Relaxed structures from a DFT study of a Si dangling bond (backed by two C and one N) near the interface of nitrided SiO2 on 4H-SiC(11-20)

They can include metastable forms and reference structures, such as a clean host or a free molecule. Learned potentials proposed many of the starting structures, and made any amorphous part.

A reaction's end (C68H4N12O60Si107, charge +1, net moment 1 μB), relaxed in HSE06:
251
Lattice="10.6618 0 0 0 10.0772 0 0.2082 1.0451 27.3764" pbc="T T T"
Si 2.632 0.17 0.604
C 2.722 2.131 0.578
Si 0.949 2.882 0.647
Si 8.013 0.405 0.731
Si 9.95 5.388 0.684
Si 6.198 7.817 0.718
C 6.302 9.691 0.714
Si 6.262 2.854 0.795
Si 4.589 5.284 0.79
Si 0.938 7.843 0.778
N 7.844 2.151 0.931
N 0.872 4.642 0.869
N 6.208 4.603 0.917
N 4.63 7.034 0.928
N 10.016 7.135 0.917
N 1.007 9.604 0.87
C 0.038 2.128 2.144
C 8.933 4.669 2.133
C 3.618 9.658 2.138
Si 0.074 0.239 2.176
Si 5.374 0.264 2.204
Si 3.578 2.744 2.206
Si 8.908 2.778 2.183
C 3.579 4.641 2.233
Si 1.816 5.274 2.209
Si 7.163 5.285 2.204
C 1.877 7.153 2.23
C 7.208 7.172 2.163
Si 3.648 7.752 2.213
Si 8.982 7.799 2.185
C 8.962 9.701 2.164
C 5.342 2.146 2.259
Si 2.719 0.218 3.709
Si 8.069 0.25 3.732
C 2.69 2.117 3.735
Si 0.913 2.752 3.724
Si 9.818 5.284 3.724
Si 6.301 7.799 3.732
C 0.938 9.686 3.749
C 6.286 9.691 3.735
C 8.061 2.151 3.759
Si 6.266 2.768 3.766
C 0.933 4.644 3.757
C 6.284 4.661 3.768
Si 4.491 5.275 3.764
C 4.52 7.175 3.775
C 9.832 7.184 3.757
Si 0.959 7.794 3.754
Si 0.06 0.241 5.283
Si 5.394 0.241 5.271
C 0.047 2.133 5.281
C 5.378 2.135 5.294
Si 3.592 2.751 5.275
Si 8.931 2.764 5.291
C 3.604 4.641 5.295
C 8.939 4.652 5.277
Si 1.821 5.274 5.286
Si 7.159 5.286 5.291
C 1.843 7.17 5.292
C 7.176 7.178 5.28
Si 3.622 7.798 5.291
Si 8.952 7.802 5.285
C 3.613 9.686 5.269
C 8.943 9.69 5.281
C 2.714 2.133 6.823
C 8.046 2.138 6.831
Si 0.931 2.759 6.819
Si 6.261 2.763 6.824
C 0.942 4.646 6.826
C 6.275 4.651 6.829
Si 4.489 5.279 6.827
Si 9.823 5.283 6.817
C 4.505 7.173 6.832
C 9.836 7.174 6.823
Si 0.954 7.799 6.821
Si 6.283 7.802 6.812
C 0.945 9.686 6.83
C 6.275 9.688 6.814
Si 2.723 10.318 6.814
Si 8.056 10.323 6.818
C 7.172 7.175 8.346
C 5.378 2.138 8.355
C 10.711 2.133 8.359
Si 3.595 2.761 8.367
Si 8.928 2.76 8.37
C 3.607 4.649 8.362
C 8.94 4.648 8.357
Si 1.823 5.28 8.361
Si 7.158 5.285 8.362
C 1.841 7.172 8.353
Si 3.618 7.801 8.367
Si 8.951 7.8 8.356
C 3.608 9.69 8.359
C 8.943 9.688 8.357
Si 5.389 10.323 8.35
Si 10.722 10.319 8.373
C 2.71 2.136 9.911
C 8.041 2.137 9.907
Si 0.926 2.755 9.905
Si 6.259 2.766 9.891
C 0.939 4.644 9.893
C 6.274 4.653 9.895
Si 4.494 5.284 9.898
Si 9.819 5.277 9.901
C 4.512 7.179 9.902
C 9.841 7.17 9.884
Si 0.959 7.797 9.892
Si 6.29 7.804 9.885
C 0.946 9.685 9.921
C 6.278 9.69 9.877
Si 2.725 10.319 9.911
Si 8.058 10.321 9.901
C 5.379 2.149 11.415
C 10.702 2.129 11.435
C 8.924 4.642 11.44
C 3.619 4.658 11.428
Si 1.83 5.269 11.428
Si 7.148 5.288 11.438
C 1.853 7.175 11.406
C 7.181 7.183 11.407
Si 8.968 7.802 11.424
C 8.942 9.693 11.435
Si 5.4 10.326 11.415
Si 8.916 2.747 11.463
Si 3.588 2.766 11.459
Si 3.634 7.801 11.451
C 3.612 9.697 11.45
Si 10.72 10.31 11.48
C 9.894 7.172 12.943
C 6.297 9.694 12.945
C 2.664 2.147 13.031
C 8.018 2.128 13.031
Si 0.888 2.721 13.006
Si 6.248 2.773 12.974
C 0.929 4.626 12.965
C 6.266 4.663 13.007
Si 4.48 5.292 12.993
Si 9.843 5.286 12.955
C 4.557 7.174 13.007
Si 0.999 7.791 12.966
Si 6.323 7.799 12.969
Si 2.707 10.34 13.002
Si 8.073 10.301 13.009
C 0.952 9.68 13.072
N 5.219 2.142 14.238
N 2.02 7.106 14.217
N 10.57 2.004 14.307
N 3.487 4.627 14.293
N 7.331 7.138 14.254
N 9.016 9.578 14.332
Si 1.882 5.375 14.399
Si 8.94 7.818 14.424
Si 5.349 10.459 14.368
Si 8.992 2.77 14.529
Si 3.643 2.877 14.466
C 8.999 4.672 14.535
Si 7.243 5.383 14.459
Si 3.59 7.825 14.474
C 3.651 9.69 14.471
Si 10.6 10.332 14.567
H 3.145 10.044 15.378
O 6.347 10.121 15.576
O 0.916 5.162 15.707
O 9.648 7.114 15.726
H 8.413 2.271 15.792
O 6.457 4.942 15.793
Si 9.982 5.507 15.91
O 4.172 7.323 15.896
O 3.149 2.528 15.988
O 0.441 9.909 16.078
O 4.154 4.681 17.105
Si 5.733 5.053 17.218
Si 6.381 10.018 17.163
Si 3.335 3.325 17.41
O 9.544 5.073 17.398
Si 4.625 7.596 17.424
O 5.117 9.122 17.601
O 7.75 9.333 17.599
O 5.829 6.568 17.75
Si 0.53 9.975 17.719
O 6.399 1.416 17.76
O 0.409 1.446 18.121
O 1.902 3.576 18.074
O 6.406 4.001 18.229
O 1.942 9.418 18.269
O 4.222 2.512 18.499
O 3.415 7.33 18.452
O 10.061 9.162 18.554
Si 5.829 2.571 18.705
Si 0.942 2.669 19.011
Si 9.868 5.027 18.982
Si 8.515 9.289 19.015
O 0.432 6.035 19.321
Si 2.737 8.494 19.343
O 10.308 3.537 19.416
O 7.893 8.027 19.802
O 8.611 5.498 19.893
O 8.255 10.594 19.944
O 3.94 9.291 20.061
O 6.308 2.339 20.209
O 1.795 2.181 20.287
O 1.783 7.893 20.502
Si 0.657 6.775 20.747
Si 8.43 6.862 20.767
Si 7.198 1.215 20.959
O 9.898 7.389 21.235
O 6.133 10.162 21.446
Si 4.554 9.78 21.467
O 3.729 1.035 21.817
Si 2.345 1.84 21.75
O 1.03 5.702 21.905
O 7.462 6.621 22.027
O 8.042 1.973 22.117
O 1.174 0.98 22.48
O 4.308 8.598 22.541
O 2.664 3.161 22.634
O 9.675 4.117 22.662
O 6.997 4.225 22.95
Si 8.316 3.28 23.04
Si 0.179 5.151 23.171
Si 6.838 5.803 23.29
O 5.306 6.319 23.557
Si 4.939 7.893 23.841
O 10.191 6.361 23.993
O 6.391 8.538 24.072
Si 1.021 10.85 24.073
Si 2.322 3.389 24.195
O 1.207 4.536 24.245
O 1.897 9.591 24.538
O 10.136 10.73 24.451
O 8.568 2.782 24.568
O 7.693 5.993 24.665
O 1.656 2.059 24.824
O 7.562 10.519 25.042
O 3.598 3.747 25.105
Si 9.098 6.66 25.118
O 4.004 8.233 25.134
O 8.887 8.258 25.065
Si 8.89 1.337 25.197
Si 7.433 8.931 25.207
Si 2.846 9.176 25.769
Si 4.043 3.995 26.628
O 9.533 6.129 26.591
O 6.909 8.4 26.637
O 3.387 10.489 26.628
O 9.165 1.337 26.788
H 0.413 3.616 26.792
O 1.893 8.373 26.808
O 5.591 3.474 26.851
O 4.112 5.618 26.867
H 5.973 11.079 27.197

A reaction's end (C68H4N12O60Si107, charge +1, net moment 1 μB), relaxed in HSE06:
251
Lattice="10.6618 0 0 0 10.0772 0 0.2082 1.0451 27.3764" pbc="T T T"
C 2.736 2.429 0.507
Si 0.896 2.974 0.634
Si 8.014 0.426 0.737
Si 9.882 5.388 0.699
Si 6.218 7.841 0.741
C 6.304 9.712 0.716
Si 2.64 9.807 0.681
Si 6.265 2.887 0.796
Si 4.619 5.342 0.808
Si 0.877 7.745 0.773
N 7.84 2.171 0.925
N 6.217 4.632 0.934
N 0.829 4.707 0.874
N 9.951 7.127 0.918
N 0.981 9.525 0.86
N 4.642 7.076 0.954
C 0.04 2.132 2.121
Si 0.066 0.238 2.187
Si 5.399 0.281 2.215
C 5.342 2.158 2.246
Si 3.597 2.781 2.216
Si 8.897 2.783 2.193
C 3.58 4.668 2.217
C 8.917 4.669 2.153
Si 1.806 5.281 2.227
Si 7.159 5.298 2.24
C 1.87 7.154 2.227
C 7.2 7.185 2.186
Si 8.963 7.811 2.215
C 3.637 9.647 2.179
C 8.958 9.713 2.166
Si 3.659 7.711 2.265
Si 2.705 0.235 3.746
C 2.691 2.128 3.713
Si 0.914 2.76 3.728
Si 9.815 5.29 3.745
C 0.935 9.696 3.742
C 6.281 9.701 3.739
Si 8.067 0.258 3.751
C 8.059 2.157 3.76
Si 6.268 2.775 3.779
C 0.929 4.649 3.756
C 6.277 4.667 3.78
Si 4.492 5.277 3.787
C 4.519 7.176 3.804
C 9.829 7.192 3.762
Si 0.95 7.8 3.771
Si 6.299 7.808 3.76
Si 0.053 0.248 5.296
Si 5.39 0.249 5.288
C 0.046 2.14 5.274
C 5.375 2.141 5.292
Si 3.596 2.758 5.285
Si 8.934 2.769 5.302
C 3.596 4.645 5.296
C 8.934 4.658 5.282
Si 1.821 5.278 5.3
Si 7.161 5.29 5.312
C 1.837 7.176 5.292
C 7.174 7.185 5.289
Si 3.612 7.803 5.319
Si 8.947 7.807 5.304
C 3.609 9.694 5.271
C 8.941 9.695 5.283
C 2.71 2.138 6.817
C 8.043 2.143 6.829
Si 0.935 2.763 6.824
Si 6.266 2.767 6.833
C 0.936 4.651 6.826
C 6.269 4.656 6.833
Si 4.493 5.282 6.838
Si 9.826 5.286 6.829
C 4.501 7.178 6.838
C 9.834 7.179 6.826
Si 0.945 7.802 6.832
Si 6.277 7.806 6.828
C 0.943 9.691 6.826
C 6.273 9.694 6.815
Si 2.716 10.324 6.828
Si 8.05 10.327 6.829
C 7.17 7.179 8.348
C 5.375 2.141 8.353
C 10.709 2.137 8.354
Si 3.6 2.764 8.369
Si 8.933 2.763 8.373
C 3.602 4.652 8.361
C 8.935 4.651 8.358
Si 1.827 5.282 8.365
Si 7.162 5.287 8.369
C 1.838 7.177 8.352
Si 3.612 7.803 8.375
Si 8.944 7.802 8.363
C 3.607 9.693 8.358
C 8.941 9.691 8.357
Si 5.383 10.326 8.356
Si 10.716 10.322 8.376
C 2.707 2.138 9.906
C 8.038 2.139 9.904
Si 0.929 2.757 9.902
Si 6.263 2.767 9.891
C 0.935 4.646 9.891
C 6.27 4.655 9.895
Si 4.497 5.285 9.898
Si 9.822 5.278 9.901
C 4.51 7.181 9.901
C 9.839 7.173 9.884
Si 0.953 7.798 9.891
Si 6.285 7.805 9.887
C 0.945 9.688 9.916
C 6.276 9.692 9.876
Si 2.72 10.32 9.91
Si 8.053 10.323 9.9
C 5.378 2.15 11.413
C 10.7 2.13 11.43
C 8.921 4.643 11.438
C 3.616 4.659 11.426
Si 1.832 5.27 11.424
Si 7.149 5.289 11.435
C 1.851 7.176 11.403
C 7.179 7.185 11.406
Si 3.63 7.801 11.448
Si 8.964 7.802 11.421
C 3.611 9.698 11.447
C 8.939 9.694 11.433
Si 5.397 10.326 11.41
Si 8.917 2.748 11.458
Si 3.589 2.767 11.453
Si 10.716 10.311 11.473
Si 9.843 5.286 12.948
C 9.891 7.172 12.941
C 6.294 9.694 12.942
C 2.662 2.146 13.026
C 8.016 2.128 13.028
Si 0.887 2.721 12.999
Si 6.248 2.772 12.969
C 0.928 4.625 12.961
C 6.264 4.662 13.005
Si 4.479 5.292 12.988
C 4.555 7.174 13.005
Si 0.997 7.79 12.96
Si 6.321 7.799 12.965
Si 2.704 10.339 12.995
Si 8.071 10.301 13.003
C 0.95 9.679 13.065
N 5.218 2.142 14.236
N 2.017 7.106 14.215
N 10.57 2.003 14.303
N 3.487 4.626 14.292
N 7.328 7.137 14.254
N 9.012 9.578 14.331
Si 1.881 5.374 14.392
Si 8.938 7.817 14.419
Si 5.344 10.459 14.359
Si 8.992 2.768 14.522
Si 3.641 2.876 14.456
C 9 4.671 14.531
Si 7.244 5.382 14.452
Si 3.587 7.824 14.468
C 3.648 9.689 14.466
Si 10.597 10.331 14.553
H 3.14 10.046 15.371
O 6.336 10.118 15.575
O 0.918 5.161 15.705
O 9.644 7.112 15.725
H 8.416 2.273 15.789
O 6.467 4.934 15.793
Si 9.983 5.506 15.899
O 4.167 7.324 15.897
O 3.149 2.525 15.982
O 0.442 9.905 16.068
O 4.161 4.676 17.108
Si 5.741 5.047 17.213
Si 6.379 10.009 17.155
Si 3.342 3.32 17.399
O 9.555 5.069 17.395
Si 4.63 7.588 17.418
O 5.12 9.114 17.611
O 7.75 9.319 17.588
O 5.836 6.562 17.747
Si 0.534 9.961 17.702
O 6.409 1.404 17.766
O 0.424 1.428 18.126
O 1.91 3.571 18.074
O 6.41 3.995 18.231
O 1.94 9.392 18.261
O 4.226 2.503 18.492
O 3.429 7.315 18.461
O 10.066 9.149 18.544
Si 5.832 2.564 18.697
Si 0.953 2.658 19.002
Si 9.88 5.011 18.972
Si 8.52 9.276 18.996
O 0.447 6.01 19.331
Si 2.737 8.478 19.335
O 10.316 3.52 19.413
O 7.908 8.016 19.796
O 8.625 5.482 19.889
O 8.259 10.579 19.932
O 3.926 9.298 20.057
O 6.306 2.326 20.208
O 1.807 2.178 20.286
O 1.795 7.874 20.508
Si 0.67 6.755 20.751
Si 8.447 6.849 20.752
Si 7.199 1.196 20.941
O 9.91 7.368 21.24
O 6.136 10.142 21.438
Si 4.556 9.772 21.455
Si 2.369 1.852 21.742
O 3.741 1.028 21.833
O 1.039 5.689 21.925
O 7.478 6.61 22.017
O 8.045 1.94 22.111
O 1.195 1.02 22.503
O 4.308 8.586 22.529
O 2.704 3.179 22.619
O 9.66 4.104 22.638
O 6.99 4.198 22.919
Si 8.31 3.256 23.017
Si 10.828 5.121 23.165
Si 6.846 5.774 23.256
O 5.312 6.288 23.51
Si 4.93 7.848 23.809
O 10.192 6.322 24.015
O 6.346 8.531 24.118
Si 1.071 10.869 24.09
Si 2.359 3.4 24.175
O 1.162 4.456 24.244
O 1.882 9.553 24.526
O 10.195 10.784 24.5
O 8.557 2.779 24.555
O 7.678 5.962 24.647
O 1.817 2.026 24.846
O 8.872 8.227 25.05
O 7.596 10.503 25.027
O 3.621 3.876 25.06
Si 9.078 6.628 25.114
O 3.938 8.094 25.086
Si 8.903 1.349 25.201
Si 7.43 8.921 25.214
Si 2.791 9.018 25.725
Si 4.103 4.209 26.548
O 9.487 6.11 26.601
O 6.924 8.417 26.661
O 3.411 10.279 26.656
O 9.163 1.358 26.794
O 5.589 3.572 26.827
O 4.189 5.806 26.799
O 1.808 8.282 26.78
H 5.981 11.097 27.195
H 2.857 2.482 27.356
